Relaxed structures from a DFT study of the intrinsic stacking fault on (111) in a random zinc-blende GaAs0.25P0.75 alloy

They can include metastable forms and reference structures, such as a clean host or a free molecule. Learned potentials proposed many of the starting structures, and made any amorphous part.

The alloy (18 As, 72 Ga and 54 P atoms), relaxed in r2SCAN:
144
Lattice="11.6765 -6.7415 0 0 13.4829 0 -1.9461 1.1236 19.1003" pbc="T T T"
Ga 5.834 5.632 0.32
Ga 9.743 5.626 0.336
Ga 7.85 -4.519 0.434
Ga 9.786 -1.161 0.433
Ga 0.02 2.236 0.406
Ga 3.889 2.313 0.436
Ga 7.78 2.307 0.363
Ga 1.933 5.608 0.42
Ga -0.019 8.976 0.399
Ga 3.831 8.967 0.417
Ga 1.889 12.339 0.439
Ga 5.844 -1.119 0.473
P 7.799 -4.461 2.808
P 1.96 -1.125 2.816
P 5.832 -1.134 2.839
P 9.746 -1.147 2.811
P 3.868 2.246 2.818
As 7.777 2.217 2.801
P 0.016 2.255 2.794
P 1.911 5.611 2.797
As 5.806 5.627 2.764
As 9.771 5.634 2.776
P 0.023 8.965 2.789
P 3.87 9.017 2.792
Ga 3.814 6.786 3.542
Ga 9.755 -3.374 3.599
Ga 7.795 -0.079 3.621
Ga 0.071 0.038 3.617
Ga 3.894 0 3.602
Ga 5.79 3.348 3.634
Ga 9.781 3.34 3.584
Ga 1.937 3.378 3.601
Ga -0.011 6.734 3.607
Ga 7.784 6.791 3.566
Ga 1.936 10.119 3.601
Ga 5.83 10.108 3.59
P 5.837 -3.336 5.965
P 9.752 -3.348 5.964
P 0.042 0.016 5.98
P 3.889 -0.001 5.977
P 7.783 -0.033 5.989
P 5.814 3.333 5.988
As 9.746 3.349 6.011
P 1.93 3.357 5.971
P -0.01 6.728 5.986
As 3.857 6.757 5.966
As 7.796 6.752 5.986
P 1.947 10.123 5.974
Ga 9.802 -5.574 6.736
Ga 3.876 4.448 6.738
Ga 7.796 -2.266 6.771
Ga 3.885 -2.242 6.758
Ga 9.722 1.046 6.804
Ga 1.961 1.129 6.774
Ga 5.841 1.094 6.759
Ga 0.012 4.495 6.778
Ga 7.726 4.456 6.805
Ga 1.878 7.901 6.801
Ga 5.83 7.936 6.759
Ga 0.053 11.272 6.795
P 3.874 -2.236 9.132
P 7.798 -2.234 9.145
P 1.953 1.114 9.145
P 5.852 1.1 9.125
As 9.764 -5.598 9.161
P 9.725 1.1 9.17
P 7.79 4.447 9.166
P -0.007 4.505 9.156
As 3.884 4.487 9.165
P 1.913 7.886 9.167
As 5.831 7.887 9.186
P 0.025 11.222 9.158
Ga 1.944 -1.113 9.945
Ga 5.836 -1.137 9.88
Ga 3.904 2.177 9.914
Ga 9.742 5.566 9.896
Ga -0.023 8.981 9.941
Ga 7.796 -4.43 10.003
Ga 9.73 -1.128 9.962
Ga 7.779 2.21 9.951
Ga 0.072 2.284 9.985
Ga 5.895 5.587 9.994
Ga 1.89 5.655 9.963
Ga 3.831 9.029 9.965
As 5.848 -1.138 12.319
P 9.749 -1.131 12.336
P 7.791 2.232 12.325
As 3.888 2.254 12.344
P 1.918 5.639 12.328
As 9.726 5.618 12.327
P -0.005 8.965 12.308
P 3.874 8.994 12.326
P 1.936 12.355 12.315
P 7.793 -4.482 12.366
P 0.004 2.271 12.353
P 5.841 5.63 12.352
Ga 9.733 -3.363 13.148
Ga 0.04 0.028 13.133
Ga 7.839 0.008 13.14
Ga 9.739 3.315 13.091
Ga 1.903 3.422 13.145
Ga 5.89 3.398 13.147
Ga -0.005 6.744 13.136
Ga 3.871 6.744 13.064
Ga 1.921 10.109 13.07
Ga 5.837 10.061 13.143
Ga 3.851 -0.036 13.151
Ga 7.747 6.774 13.157
P 5.869 -3.362 15.507
P 9.741 -3.365 15.519
P 0.005 0.03 15.501
P 3.895 0.004 15.498
P 7.798 -0.022 15.506
P 1.931 3.37 15.508
P 5.839 3.364 15.508
As 9.717 3.357 15.522
P -0.025 6.712 15.515
As 3.893 6.738 15.505
P 7.791 6.765 15.526
As 1.939 10.127 15.503
Ga 5.853 1.111 16.235
Ga 9.745 -5.603 16.3
Ga 7.802 -2.252 16.31
Ga 3.95 -2.223 16.278
Ga 1.951 1.128 16.263
Ga 3.882 4.433 16.305
Ga 0.003 4.483 16.326
Ga 7.734 4.524 16.321
Ga 1.879 7.839 16.344
Ga 5.88 7.908 16.329
Ga -0.011 11.307 16.349
Ga 9.722 1.062 16.351
P 9.733 -5.611 18.684
P 7.819 -2.264 18.704
As 1.926 1.14 18.713
As 5.867 1.123 18.684
P 9.741 1.11 18.725
P -0.004 4.506 18.712
P 3.881 4.509 18.679
P 7.788 4.509 18.692
P 1.909 7.857 18.714
P 5.853 7.872 18.696
P -0.035 11.238 18.725
As 3.901 11.212 18.718

The alloy (18 As, 72 Ga and 54 P atoms), relaxed in r2SCAN:
144
Lattice="11.6765 -6.7415 0 0 13.4829 0 0 -2.2472 19.1002" pbc="T T T"
Ga 11.661 2.239 0.323
Ga 7.851 -4.525 0.442
Ga 9.785 -1.17 0.361
Ga 0.018 2.237 0.406
Ga 3.88 2.311 0.425
Ga 7.78 2.307 0.351
Ga 1.948 5.606 0.423
Ga 5.835 5.646 0.393
Ga 9.734 5.631 0.41
Ga 3.836 8.959 0.428
Ga 1.888 12.336 0.439
Ga 5.842 -1.12 0.475
P 7.792 -4.511 2.819
As 9.73 -1.173 2.8
P 1.946 -1.115 2.814
P 5.813 -1.136 2.842
P 0.013 2.23 2.795
P 3.858 2.256 2.8
As 7.749 2.261 2.785
P 1.974 5.595 2.803
P 5.828 5.655 2.778
P 9.734 5.656 2.794
As 0.031 8.999 2.768
P 3.905 8.985 2.809
Ga 5.76 3.429 3.547
Ga 9.744 -3.458 3.631
Ga 5.847 -3.385 3.599
Ga 0.01 0.004 3.595
Ga 3.878 0.013 3.595
Ga 7.743 -0.03 3.628
Ga 1.931 3.364 3.611
Ga 9.73 3.427 3.565
Ga 0.049 6.707 3.586
Ga 3.891 6.749 3.598
Ga 7.778 6.74 3.595
Ga 2.011 10.142 3.614
P 5.839 -3.379 5.975
P 9.729 -3.409 5.995
P 0.016 0.026 5.962
P 3.875 -0.012 5.967
P 7.765 -0.039 5.985
P 1.933 3.356 5.988
As 5.803 3.391 5.969
As 9.745 3.385 5.985
As 0.015 6.719 6.012
P 3.896 6.752 5.973
P 7.783 6.778 5.969
P 1.987 10.124 5.977
Ga 5.824 1.077 6.731
Ga 0.073 11.283 6.734
Ga 9.741 -5.637 6.779
Ga 7.787 -2.278 6.76
Ga 11.666 -2.325 6.807
Ga 3.909 -2.244 6.765
Ga 1.956 1.124 6.777
Ga 9.673 1.087 6.805
Ga 3.822 4.531 6.801
Ga 7.778 4.567 6.76
Ga 2 7.899 6.794
Ga 5.832 7.868 6.764
P 3.899 -2.255 9.14
P 7.796 -2.269 9.126
P 5.818 7.879 9.135
P 9.742 -5.602 9.15
P 11.668 -2.268 9.173
P 1.938 1.137 9.155
As 5.83 1.118 9.16
P 9.735 1.08 9.165
P 3.855 4.518 9.167
As 7.777 4.519 9.186
P 1.97 7.853 9.156
As 0.033 11.261 9.161
Ga 7.781 -4.506 9.883
Ga 5.849 -1.191 9.913
Ga 1.921 5.613 9.943
Ga 0.01 8.94 9.895
Ga 3.887 9.001 9.944
Ga 9.723 -1.157 9.953
Ga 2.019 -1.085 9.984
Ga 0 2.244 9.965
Ga 7.84 2.218 9.992
Ga 3.837 2.285 9.96
Ga 5.775 5.659 9.964
Ga 9.741 5.684 10.004
As 7.795 -4.514 12.321
As 5.835 -1.12 12.344
P 9.736 -1.139 12.327
P 0.022 2.236 12.339
As 11.673 2.247 12.326
P 3.869 2.265 12.326
P 1.941 5.593 12.309
P 5.821 5.619 12.323
P 3.88 8.982 12.315
P 1.955 -1.101 12.352
P 7.789 2.257 12.351
P 9.741 5.629 12.366
Ga 5.796 -3.411 13.148
Ga 9.785 -3.365 13.138
Ga 0.006 0.003 13.148
Ga 7.835 0.028 13.15
Ga 3.853 0.05 13.15
Ga 1.948 3.371 13.132
Ga 5.82 3.372 13.064
Ga 0.008 6.687 13.094
Ga 3.869 6.735 13.068
Ga 7.781 6.684 13.144
Ga 1.984 10.141 13.134
Ga 9.693 3.404 13.156
P 5.837 -3.369 15.494
P 9.743 -3.394 15.502
P 0.013 0 15.519
P 3.88 0.002 15.514
P 7.78 0.001 15.511
As 11.661 -0.008 15.526
P 1.931 3.341 15.509
As 5.843 3.369 15.507
P 9.733 3.4 15.525
P 7.812 6.742 15.51
As 3.89 6.752 15.5
P 1.947 10.148 15.503
Ga 7.793 -2.256 16.223
Ga 9.746 -5.632 16.297
Ga 3.896 -2.242 16.263
Ga 1.947 1.113 16.323
Ga 5.826 1.074 16.32
Ga 9.674 1.167 16.321
Ga 0 4.429 16.333
Ga 7.825 4.532 16.347
Ga 1.946 7.939 16.338
Ga 5.897 7.888 16.282
Ga 0.007 11.247 16.314
Ga 3.834 4.467 16.35
P 9.761 -5.651 18.685
As 3.87 -2.234 18.711
As 7.803 -2.245 18.667
P 1.937 1.136 18.707
P 5.822 1.156 18.7
P 9.727 1.159 18.691
P 0.025 4.473 18.701
P 3.868 4.483 18.724
P 7.798 4.493 18.723
P 11.667 4.494 18.705
As 5.849 7.838 18.725
P 1.929 7.87 18.709

The alloy (18 As, 72 Ga and 54 P atoms), relaxed in r2SCAN:
144
Lattice="11.6765 -6.7415 0 0 13.4829 0 1.9461 1.1236 19.1005" pbc="T T T"
Ga 11.648 2.23 0.331
Ga 9.73 5.619 0.333
Ga 11.694 -4.498 0.4
Ga 9.787 -1.162 0.436
Ga 3.891 2.312 0.434
Ga 7.782 2.31 0.439
Ga 1.942 5.61 0.427
Ga 5.828 5.633 0.396
Ga 3.837 8.953 0.423
Ga 7.848 8.967 0.428
Ga 1.893 12.337 0.357
Ga 5.846 -1.119 0.471
P 11.683 -4.459 2.787
P 5.864 -1.12 2.836
P 9.732 -1.145 2.815
P 7.759 2.243 2.819
As 11.664 2.204 2.781
P 3.904 2.272 2.811
P 1.954 5.602 2.808
P 5.806 5.619 2.782
As 9.702 5.625 2.773
P 3.912 8.965 2.803
P 7.787 9.018 2.8
As 1.976 12.373 2.79
Ga 7.71 6.786 3.542
Ga 9.733 -3.373 3.604
Ga 11.681 -0.082 3.623
Ga 3.962 0.042 3.61
Ga 7.801 -0.003 3.603
Ga 9.686 3.342 3.629
Ga 1.958 3.374 3.594
Ga 5.832 3.388 3.601
Ga 3.881 6.732 3.606
Ga 11.672 6.798 3.57
Ga 1.986 10.075 3.586
Ga 5.839 10.116 3.594
P 9.734 -3.333 5.974
P 3.933 0.017 5.975
P 7.79 -0.001 5.977
P 11.673 -0.034 5.99
P 9.71 3.331 5.985
P 1.963 3.396 5.962
P 5.825 3.36 5.971
P 3.882 6.726 5.985
As 7.75 6.757 5.967
As 11.688 6.757 5.989
As 1.958 10.088 6.012
P 5.843 10.121 5.97
Ga 2.018 1.171 6.736
Ga 7.772 4.448 6.737
Ga 11.69 -2.263 6.779
Ga 7.778 -2.242 6.76
Ga 5.856 1.128 6.767
Ga 9.736 1.095 6.764
Ga 3.903 4.494 6.776
Ga 11.617 4.458 6.805
Ga 1.937 7.785 6.803
Ga 5.77 7.9 6.799
Ga 9.721 7.938 6.762
Ga 3.946 11.271 6.788
P 7.762 -2.236 9.133
P 5.843 1.113 9.141
P 9.742 1.1 9.129
P 11.688 -2.233 9.15
As 1.978 1.146 9.163
P 11.678 4.448 9.165
P 3.882 4.505 9.155
As 7.774 4.486 9.164
P 1.937 7.841 9.169
P 5.801 7.886 9.165
As 9.721 7.886 9.188
P 3.915 11.222 9.153
Ga 5.833 -1.113 9.945
Ga 9.726 -1.138 9.881
Ga 7.793 2.177 9.913
Ga 3.867 8.982 9.939
Ga 1.955 12.308 9.895
Ga 11.686 -4.43 10.005
Ga 11.669 2.211 9.951
Ga 3.964 2.285 9.986
Ga 1.945 5.615 9.965
Ga 9.785 5.586 9.995
Ga 5.78 5.655 9.959
Ga 7.721 9.028 9.965
P 5.831 -1.128 12.316
As 9.743 -1.142 12.318
P 11.683 2.233 12.325
As 7.78 2.253 12.343
P 1.968 5.613 12.338
P 5.813 5.64 12.325
P 3.889 8.966 12.306
P 7.77 8.991 12.325
As 1.944 12.361 12.327
P 11.689 -4.482 12.367
P 3.902 2.274 12.355
P 9.735 5.629 12.352
Ga 9.73 -3.425 13.145
Ga 3.933 0.029 13.134
Ga 11.73 0.009 13.139
Ga 1.952 3.38 13.147
Ga 5.801 3.427 13.149
Ga 9.779 3.397 13.146
Ga 3.893 6.745 13.135
Ga 7.765 6.741 13.065
Ga 1.954 10.057 13.092
Ga 5.817 10.106 13.066
Ga 7.749 -0.037 13.15
Ga 11.639 6.774 13.157
P 9.759 -3.366 15.511
P 3.896 0.032 15.501
P 7.793 0.004 15.497
P 11.685 -0.021 15.505
P 1.957 3.379 15.517
P 5.829 3.378 15.513
P 9.723 3.365 15.507
P 3.873 6.712 15.513
As 7.784 6.733 15.508
P 11.674 6.765 15.526
As 1.926 10.097 15.523
As 5.836 10.119 15.497
Ga 5.85 1.133 16.25
Ga 9.746 1.119 16.248
Ga 11.691 -2.251 16.307
Ga 7.84 -2.223 16.277
Ga 1.951 1.141 16.293
Ga 7.78 4.438 16.331
Ga 3.896 4.484 16.327
Ga 11.613 4.524 16.317
Ga 1.94 7.794 16.343
Ga 9.761 7.905 16.34
Ga 3.887 11.299 16.331
Ga 5.778 7.834 16.351
As 7.79 -2.271 18.717
P 11.707 -2.261 18.699
P 1.933 1.135 18.673
As 5.831 1.146 18.692
As 9.761 1.137 18.703
P 3.891 4.508 18.713
P 7.784 4.516 18.716
P 11.66 4.506 18.686
P 1.96 7.837 18.713
P 5.812 7.848 18.724
P 9.729 7.867 18.712
P 3.867 11.223 18.7

The alloy (18 As, 72 Ga and 54 P atoms), relaxed in r2SCAN:
144
Lattice="11.6765 -6.7415 0 0 13.4829 0 0 -2.2472 19.1001" pbc="T T T"
Ga 9.791 1.159 0.313
Ga 7.788 4.499 0.316
Ga 0 11.259 0.327
Ga 9.728 -5.616 0.398
Ga 3.846 -2.272 0.44
Ga 7.843 -2.278 0.442
Ga 1.88 1.165 0.409
Ga 5.839 1.169 0.433
Ga 0.002 4.49 0.399
Ga 3.871 4.486 0.389
Ga 5.839 7.791 0.413
Ga 1.957 7.862 0.391
P 9.73 -5.581 2.786
P 3.905 -2.255 2.81
P 7.788 -2.269 2.814
P 1.94 1.148 2.79
P 5.808 1.102 2.802
As 9.736 1.092 2.751
P 0.009 4.471 2.781
P 3.858 4.493 2.771
As 7.756 4.52 2.756
P 1.983 7.852 2.776
P 5.831 7.865 2.796
As 0.035 11.263 2.773
Ga 5.77 3.348 3.541
Ga 11.675 -6.664 3.604
Ga 5.84 -3.38 3.588
Ga 9.741 -3.356 3.604
Ga 3.861 -0.01 3.584
Ga 7.738 -0.035 3.594
Ga 1.941 3.372 3.598
Ga 9.731 3.37 3.57
Ga 0.063 6.704 3.551
Ga 3.907 6.724 3.589
Ga 7.787 6.812 3.606
Ga 2.005 10.074 3.608
P 5.838 -3.376 5.977
P 9.73 -3.389 5.986
P 0.015 0.038 5.976
P 3.871 -0.018 5.97
P 7.762 -0.04 5.971
P 1.937 3.359 5.989
As 5.804 3.38 5.973
As 9.741 3.376 5.996
As 0.014 6.718 5.996
P 3.898 6.749 5.976
P 7.788 6.796 5.984
P 1.984 10.11 5.981
Ga 5.823 1.069 6.737
Ga 0.071 11.282 6.73
Ga 9.744 -5.618 6.786
Ga 7.786 -2.272 6.762
Ga 11.67 -2.319 6.807
Ga 3.904 -2.249 6.769
Ga 1.959 1.128 6.786
Ga 9.671 1.078 6.808
Ga 3.825 4.528 6.805
Ga 7.777 4.572 6.756
Ga 1.997 7.89 6.801
Ga 5.829 7.873 6.774
P 3.896 -2.259 9.144
P 7.795 -2.269 9.128
P 5.816 7.879 9.144
P 9.743 -5.595 9.156
P 11.67 -2.267 9.173
P 1.94 1.136 9.162
As 5.829 1.111 9.165
P 9.734 1.073 9.167
P 3.859 4.515 9.17
As 7.776 4.519 9.184
P 1.968 7.847 9.162
As 0.033 11.259 9.159
Ga 7.779 -4.503 9.888
Ga 5.846 -1.196 9.917
Ga 1.923 5.609 9.946
Ga 0.009 8.938 9.895
Ga 9.724 -1.161 9.956
Ga 2.017 -1.086 9.988
Ga 0.002 2.248 9.969
Ga 7.84 2.216 9.991
Ga 3.839 2.284 9.965
Ga 5.777 5.658 9.97
Ga 9.741 5.686 10
Ga 3.884 9 9.951
As 7.795 -4.506 12.326
As 5.833 -1.118 12.347
P 9.738 -1.137 12.33
P 0.022 2.244 12.342
As 11.672 2.25 12.326
P 3.869 2.268 12.33
P 7.789 2.26 12.349
P 1.945 5.594 12.311
P 5.824 5.62 12.33
P 3.878 8.984 12.322
P 1.951 -1.098 12.357
P 9.74 5.634 12.362
Ga 9.786 -3.36 13.146
Ga 0.002 0.01 13.147
Ga 7.834 0.028 13.148
Ga 1.949 3.374 13.139
Ga 5.821 3.37 13.07
Ga 0.011 6.688 13.093
Ga 3.871 6.735 13.073
Ga 7.783 6.69 13.145
Ga 1.981 10.142 13.14
Ga 5.794 -3.408 13.155
Ga 3.851 0.052 13.151
Ga 9.692 3.408 13.154
P 5.834 -3.371 15.502
P 9.746 -3.388 15.512
P 0.004 0.008 15.518
P 3.876 -0.002 15.515
P 7.782 -0.005 15.51
As 11.668 -0.013 15.524
P 1.935 3.339 15.517
As 5.847 3.355 15.514
P 9.732 3.399 15.523
As 3.892 6.744 15.505
P 7.815 6.747 15.511
P 1.94 10.142 15.51
Ga 7.792 -2.257 16.229
Ga 9.742 -5.617 16.308
Ga 3.888 -2.245 16.26
Ga 1.942 1.11 16.318
Ga 5.827 1.055 16.322
Ga 9.681 1.159 16.303
Ga 0.007 4.432 16.34
Ga 3.845 4.458 16.349
Ga 7.823 4.536 16.335
Ga 1.948 7.93 16.34
Ga 5.896 7.884 16.279
Ga 0 11.259 16.301
P 9.755 -5.63 18.691
As 3.865 -2.232 18.697
As 7.797 -2.246 18.665
P 1.931 1.135 18.689
P 5.827 1.133 18.69
P 9.738 1.151 18.656
P 0.032 4.477 18.698
P 3.881 4.473 18.711
P 7.798 4.498 18.694
P 11.658 4.514 18.675
As 5.847 7.84 18.711
P 1.932 7.86 18.7

The alloy (18 As, 72 Ga and 54 P atoms), relaxed in r2SCAN:
144
Lattice="11.6765 -6.7415 0 0 13.4829 0 1.9461 1.1236 19.1005" pbc="T T T"
Ga 9.795 1.161 0.339
Ga 7.788 4.485 0.328
Ga 11.665 4.51 0.311
Ga 7.841 -2.273 0.442
Ga 11.679 -2.244 0.404
Ga 1.886 1.165 0.401
Ga 5.842 1.176 0.442
Ga 3.882 4.482 0.398
Ga 5.829 7.794 0.399
Ga 1.952 7.852 0.394
Ga 9.727 7.875 0.378
Ga 3.848 11.213 0.431
P 7.784 -2.26 2.815
P 11.686 -2.257 2.788
P 5.814 1.112 2.813
As 9.743 1.098 2.787
P 1.949 1.15 2.779
P 3.878 4.489 2.784
As 7.756 4.497 2.774
As 11.694 4.506 2.751
P 1.977 7.839 2.779
P 5.815 7.872 2.776
P 9.729 7.916 2.756
P 3.907 11.232 2.799
Ga 7.78 6.814 3.531
Ga 11.671 6.809 3.536
Ga 9.739 -3.346 3.597
Ga 3.872 -0.009 3.579
Ga 7.736 -0.03 3.613
Ga 11.741 -0.036 3.61
Ga 5.773 3.34 3.616
Ga 1.947 3.38 3.581
Ga 9.735 3.373 3.637
Ga 3.906 6.724 3.596
Ga 1.998 10.074 3.559
Ga 5.839 10.104 3.583
P 9.735 -3.326 5.979
P 3.917 0.005 5.963
P 7.776 -0.006 5.992
P 11.684 -0.029 5.989
P 9.715 3.336 5.997
P 1.964 3.398 5.961
P 5.815 3.351 5.989
P 3.886 6.724 5.987
As 7.764 6.765 5.966
As 11.686 6.756 5.973
As 1.954 10.086 6.001
P 5.841 10.121 5.971
Ga 2.012 1.169 6.733
Ga 7.771 4.45 6.734
Ga 11.694 -2.258 6.78
Ga 7.776 -2.246 6.772
Ga 5.839 1.118 6.775
Ga 9.736 1.094 6.76
Ga 3.899 4.495 6.789
Ga 11.621 4.462 6.813
Ga 1.943 7.788 6.81
Ga 5.775 7.9 6.798
Ga 9.73 7.943 6.77
Ga 3.939 11.266 6.79
P 7.763 -2.237 9.143
P 5.837 1.109 9.147
P 9.743 1.099 9.127
P 11.691 -2.228 9.152
As 1.977 1.146 9.16
P 3.882 4.507 9.165
As 7.775 4.488 9.163
P 11.684 4.451 9.171
P 1.941 7.844 9.174
P 5.806 7.886 9.165
As 9.726 7.89 9.193
P 3.915 11.221 9.154
Ga 9.727 -1.136 9.887
Ga 7.791 2.176 9.909
Ga 3.871 8.982 9.941
Ga 1.958 12.31 9.899
Ga 11.69 -4.426 10.007
Ga 5.831 -1.116 9.951
Ga 11.67 2.212 9.952
Ga 3.96 2.284 9.99
Ga 1.945 5.617 9.971
Ga 9.786 5.587 9.995
Ga 5.782 5.656 9.964
Ga 7.723 9.027 9.971
P 5.825 -1.132 12.321
As 9.74 -1.141 12.325
P 11.682 2.233 12.326
As 7.776 2.251 12.341
P 1.964 5.612 12.344
P 5.812 5.637 12.33
P 3.89 8.963 12.308
P 7.768 8.988 12.331
As 1.942 12.36 12.329
P 11.687 -4.481 12.368
P 3.895 2.27 12.359
P 9.733 5.627 12.353
Ga 9.729 -3.426 13.148
Ga 3.929 0.027 13.141
Ga 11.729 0.011 13.145
Ga 5.796 3.422 13.15
Ga 9.777 3.395 13.146
Ga 3.892 6.744 13.137
Ga 7.765 6.738 13.071
Ga 1.957 10.056 13.092
Ga 5.816 10.103 13.073
Ga 7.742 -0.037 13.152
Ga 1.948 3.38 13.151
Ga 11.638 6.775 13.156
P 9.764 -3.366 15.514
P 3.891 0.031 15.51
P 7.786 0.005 15.5
P 11.691 -0.011 15.511
P 1.952 3.383 15.521
P 5.822 3.373 15.514
P 9.727 3.367 15.507
P 3.878 6.714 15.516
As 7.793 6.728 15.513
P 11.679 6.77 15.525
As 1.939 10.102 15.523
As 5.841 10.115 15.505
Ga 9.74 1.118 16.236
Ga 7.845 -2.224 16.274
Ga 11.689 -2.241 16.306
Ga 1.95 1.148 16.299
Ga 5.84 1.129 16.258
Ga 7.773 4.427 16.32
Ga 3.89 4.486 16.322
Ga 11.624 4.528 16.301
Ga 1.95 7.806 16.341
Ga 5.788 7.828 16.348
Ga 9.769 7.903 16.339
Ga 3.897 11.3 16.341
As 7.794 -2.269 18.703
P 11.701 -2.25 18.686
P 1.93 1.142 18.671
As 5.818 1.141 18.694
As 9.747 1.13 18.676
P 3.88 4.511 18.696
P 7.774 4.503 18.689
P 11.678 4.513 18.653
P 1.972 7.85 18.7
P 5.822 7.838 18.709
P 9.74 7.861 18.7
P 3.878 11.226 18.701

The alloy (18 As, 72 Ga and 54 P atoms), relaxed in r2SCAN:
144
Lattice="11.6765 -6.7415 0 0 13.4829 0 -1.9461 1.1236 19.1005" pbc="T T T"
Ga 9.794 1.157 0.331
Ga 7.784 4.487 0.312
Ga -0.003 11.258 0.326
Ga 9.736 -5.613 0.391
Ga 7.843 -2.274 0.438
Ga 1.881 1.162 0.409
Ga 5.84 1.173 0.444
Ga 0.005 4.499 0.405
Ga 3.88 4.474 0.391
Ga 5.838 7.798 0.388
Ga 1.943 7.863 0.389
Ga 3.843 11.211 0.443
P 9.742 -5.576 2.776
P 7.788 -2.261 2.809
P 1.942 1.143 2.79
P 5.812 1.106 2.817
As 9.742 1.092 2.776
P 0.012 4.488 2.789
P 3.873 4.475 2.774
As 7.751 4.498 2.751
P 1.961 7.856 2.773
P 5.832 7.878 2.761
P 3.899 11.23 2.815
As 0.03 11.259 2.772
Ga 3.903 6.73 3.512
Ga 7.786 6.803 3.532
Ga 5.842 -3.373 3.578
Ga 9.743 -3.346 3.592
Ga 3.865 -0.007 3.593
Ga 7.739 -0.034 3.61
Ga 0.003 0.067 3.605
Ga 5.78 3.339 3.606
Ga 1.939 3.369 3.588
Ga 9.73 3.374 3.591
Ga 0.06 6.708 3.615
Ga 1.996 10.077 3.615
P 5.839 -3.333 5.966
P 9.752 -3.34 5.969
P 0.03 0.019 5.98
P 3.883 -0.004 5.98
P 7.771 -0.026 5.989
P 5.813 3.332 5.978
P 1.933 3.355 5.972
As 9.733 3.355 6.022
P 0.002 6.722 5.999
As 3.871 6.75 5.953
As 7.8 6.756 5.97
P 1.954 10.115 5.992
Ga 9.796 -5.568 6.743
Ga 3.88 4.446 6.74
Ga 7.794 -2.259 6.774
Ga 3.888 -2.244 6.771
Ga 9.721 1.046 6.797
Ga 1.955 1.127 6.774
Ga 5.832 1.098 6.766
Ga 0.017 4.492 6.789
Ga 7.716 4.463 6.811
Ga 1.892 7.891 6.807
Ga 5.836 7.937 6.757
Ga 0.049 11.272 6.792
P 3.873 -2.234 9.143
P 7.796 -2.228 9.148
P 1.948 1.113 9.147
P 5.846 1.103 9.131
As 9.759 -5.594 9.167
P 9.723 1.101 9.166
P -0.008 4.504 9.165
As 3.883 4.486 9.167
P 7.783 4.452 9.17
P 1.918 7.883 9.171
As 5.832 7.888 9.184
P 0.023 11.223 9.156
Ga 5.836 -1.134 9.887
Ga 3.899 2.178 9.918
Ga 9.74 5.567 9.897
Ga -0.022 8.98 9.936
Ga 7.792 -4.425 10.005
Ga 1.941 -1.113 9.95
Ga 9.73 -1.125 9.966
Ga 7.778 2.212 9.95
Ga 0.07 2.283 9.992
Ga 5.891 5.59 9.998
Ga 1.892 5.653 9.968
Ga 3.834 9.028 9.97
As 5.851 -1.14 12.325
P 9.752 -1.13 12.34
P 7.794 2.232 12.325
As 3.888 2.252 12.347
P 1.923 5.636 12.333
As 9.729 5.617 12.328
P 0 8.962 12.304
P 3.88 8.989 12.331
P 1.936 12.352 12.321
P 7.795 -4.481 12.366
P 0.006 2.269 12.359
P 5.843 5.629 12.355
Ga 9.733 -3.362 13.149
Ga 0.039 0.027 13.14
Ga 7.84 0.01 13.144
Ga 9.744 3.314 13.091
Ga 5.89 3.397 13.147
Ga 0.002 6.743 13.136
Ga 3.874 6.74 13.074
Ga 1.925 10.103 13.071
Ga 5.838 10.059 13.149
Ga 3.851 -0.037 13.153
Ga 1.904 3.42 13.152
Ga 7.748 6.776 13.155
P 5.868 -3.362 15.515
P 9.733 -3.36 15.519
P -0.004 0.031 15.51
P 3.889 0.006 15.5
P 7.796 -0.013 15.511
P 1.926 3.371 15.516
P 5.836 3.368 15.508
As 9.721 3.36 15.522
P -0.017 6.712 15.515
As 3.898 6.73 15.517
P 7.786 6.77 15.524
As 1.944 10.115 15.504
Ga 5.846 1.119 16.234
Ga 9.732 -5.594 16.299
Ga 3.947 -2.222 16.274
Ga 7.796 -2.243 16.309
Ga 1.944 1.128 16.263
Ga 9.733 1.063 16.337
Ga 3.879 4.425 16.316
Ga -0.006 4.483 16.322
Ga 7.735 4.529 16.305
Ga 5.878 7.906 16.336
Ga 0.002 11.302 16.339
Ga 1.892 7.828 16.353
P 9.716 -5.6 18.672
P 7.812 -2.254 18.692
As 1.923 1.138 18.701
As 5.853 1.129 18.673
P 9.757 1.108 18.695
P -0.015 4.506 18.695
P 3.881 4.498 18.682
P 7.793 4.516 18.658
P 1.928 7.839 18.716
P 5.856 7.864 18.694
P -0.015 11.232 18.7
As 3.899 11.219 18.702
